Relaxed point defects in Pd2CuAl4 (P4/mmm)

Each is one defect in a periodic cell, named by the atoms that it adds and removes. Nearby atoms may have rearranged, and its site needn't be the most stable one. Unless it was free, the lattice is the bulk crystal's, which may come from another functional.

One Pd vacancy (Al32Cu8Pd15), relaxed in r2SCAN:
55
Lattice="0 8.4188 -5.968 8.4188 0 -5.968 0 -8.4188 -5.968" pbc="T T T"
Pd 6.34 -2.079 -14.947
Pd 6.34 2.079 -14.947
Al 6.313 -4.194 -13.383
Al 4.225 -2.105 -13.383
Al 6.293 0 -13.353
Al 4.225 2.105 -13.383
Al 6.313 4.194 -13.383
Al 2.027 0 -13.336
Pd 4.148 0 -11.936
Al 6.313 -4.194 -10.489
Al 4.225 -2.105 -10.489
Al 2.027 0 -10.536
Al 6.293 0 -10.519
Al 4.225 2.105 -10.489
Al 6.313 4.194 -10.489
Cu 4.209 -4.209 -8.952
Pd 2.079 -2.079 -8.979
Cu 4.209 0 -8.952
Pd 2.079 2.079 -8.979
Cu 4.209 4.209 -8.952
Pd 6.34 -2.079 -8.925
Cu 0 0 -8.922
Pd 6.34 2.079 -8.925
Al 0 -6.392 -7.368
Al 2.105 -4.194 -7.415
Al 0 -2.126 -7.385
Al 4.194 -2.105 -7.415
Al 2.126 0 -7.385
Al 6.392 0 -7.368
Al 0 2.126 -7.385
Al 4.194 2.105 -7.415
Al 2.105 4.194 -7.415
Al 0 6.392 -7.368
Pd 0 -4.271 -5.968
Pd 4.209 -4.209 -5.968
Pd 0 0 -5.968
Pd 4.271 0 -5.968
Pd 4.209 4.209 -5.968
Pd 0 4.271 -5.968
Al 0 -6.392 -4.568
Al 0 -2.126 -4.551
Al 2.126 0 -4.551
Al 6.392 0 -4.568
Al 0 2.126 -4.551
Al 0 6.392 -4.568
Al 2.105 -4.194 -4.521
Al 4.194 -2.105 -4.521
Al 4.194 2.105 -4.521
Al 2.105 4.194 -4.521
Cu 0 -4.209 -2.984
Pd 2.079 -2.079 -2.957
Cu 0 0 -3.014
Cu 4.209 0 -2.984
Pd 2.079 2.079 -2.957
Cu 0 4.209 -2.984

One Cu vacancy (Al32Cu7Pd16), relaxed in r2SCAN:
55
Lattice="0 8.4188 -5.968 8.4188 0 -5.968 0 -8.4188 -5.968" pbc="T T T"
Al 6.37 0 -16.431
Cu 4.248 0 -14.92
Al 6.32 -4.215 -13.365
Al 4.204 -2.099 -13.365
Al 2.121 0 -13.377
Al 6.37 0 -13.409
Al 4.204 2.099 -13.365
Al 6.32 4.215 -13.365
Pd 4.209 0 -11.936
Al 6.32 -4.204 -10.508
Al 4.215 -2.099 -10.508
Al 0 -2.048 -10.463
Al 2.048 0 -10.463
Al 6.298 0 -10.495
Al 0 2.048 -10.463
Al 4.215 2.099 -10.508
Al 6.32 4.204 -10.508
Pd 2.106 -6.313 -8.952
Pd 6.286 -6.286 -8.952
Cu 0 -4.171 -8.952
Cu 4.209 -4.209 -8.952
Pd 2.133 -2.133 -8.952
Pd 6.313 -2.106 -8.952
Cu 4.171 0 -8.952
Pd 2.133 2.133 -8.952
Pd 6.313 2.106 -8.952
Cu 0 4.171 -8.952
Cu 4.209 4.209 -8.952
Pd 2.106 6.313 -8.952
Pd 6.286 6.286 -8.952
Al 0 -6.298 -7.409
Al 2.099 -4.215 -7.396
Al 4.215 -2.099 -7.396
Al 0 -2.048 -7.441
Al 2.048 0 -7.441
Al 6.298 0 -7.409
Al 0 2.048 -7.441
Al 4.215 2.099 -7.396
Al 2.099 4.215 -7.396
Al 0 6.298 -7.409
Pd 0 -4.209 -5.968
Pd 4.209 -4.209 -5.968
Pd 4.209 0 -5.968
Pd 0 4.209 -5.968
Pd 4.209 4.209 -5.968
Pd 0 0 -5.933
Al 2.099 -4.204 -4.54
Al 0 -2.121 -4.527
Al 4.204 -2.099 -4.54
Al 2.121 0 -4.527
Al 0 2.121 -4.527
Al 4.204 2.099 -4.54
Al 2.099 4.204 -4.54
Cu 0 0 -2.984
Pd 0 0 -0.036

One Al vacancy (Al31Cu8Pd16), relaxed in r2SCAN:
55
Lattice="0 8.4188 -5.968 8.4188 0 -5.968 0 -8.4188 -5.968" pbc="T T T"
Al 6.292 -4.194 -13.399
Al 4.213 -2.109 -13.369
Al 2.104 -0.004 -13.375
Al 6.31 -0.009 -13.368
Al 4.153 2.119 -13.36
Al 6.35 4.226 -13.391
Pd 4.234 -4.208 -11.918
Pd 4.202 0.009 -11.936
Al 4.208 -2.099 -10.514
Al 6.329 0.009 -10.514
Al 2.078 0.053 -10.507
Al 4.262 2.11 -10.503
Al 6.299 4.213 -10.495
Al 6.438 -4.269 -10.449
Cu 4.265 -4.197 -8.975
Pd 2.112 -2.087 -8.965
Pd 6.288 -2.079 -8.963
Cu 4.214 -0.004 -8.959
Cu 0 0.06 -8.967
Cu 4.154 4.222 -8.975
Pd 6.306 6.332 -8.965
Pd 6.2 -6.337 -8.91
Pd 2.219 2.082 -8.91
Pd 6.353 2.101 -8.948
Al 0 2.196 -7.532
Al 0 6.255 -7.459
Al 2.127 -4.194 -7.431
Al 0 -2.076 -7.441
Al 4.206 -2.109 -7.401
Al 2.109 -0.009 -7.4
Al 6.315 -0.004 -7.407
Al 4.266 2.119 -7.392
Al 2.069 4.226 -7.423
Al 0 -6.321 -7.33
Pd 0 -4.162 -6.043
Pd 4.185 -4.208 -5.95
Pd 0 0.014 -6.01
Pd 4.217 0.009 -5.968
Pd 0 8.378 -5.993
Pd 0 4.214 -5.946
Al 0 2.09 -4.562
Al 1.981 -4.269 -4.481
Al 0 -2.132 -4.507
Al 4.211 -2.099 -4.546
Al 2.09 0.009 -4.546
Al 6.341 0.053 -4.539
Al 4.157 2.11 -4.535
Al 2.119 4.213 -4.526
Al 0 6.326 -4.521
Cu 0 -6.26 -4.449
Pd 2.131 -2.079 -2.995
Cu 0 -0.011 -2.975
Cu 4.205 -0.004 -2.991
Pd 2.066 2.101 -2.98
Cu 0 4.194 -2.992
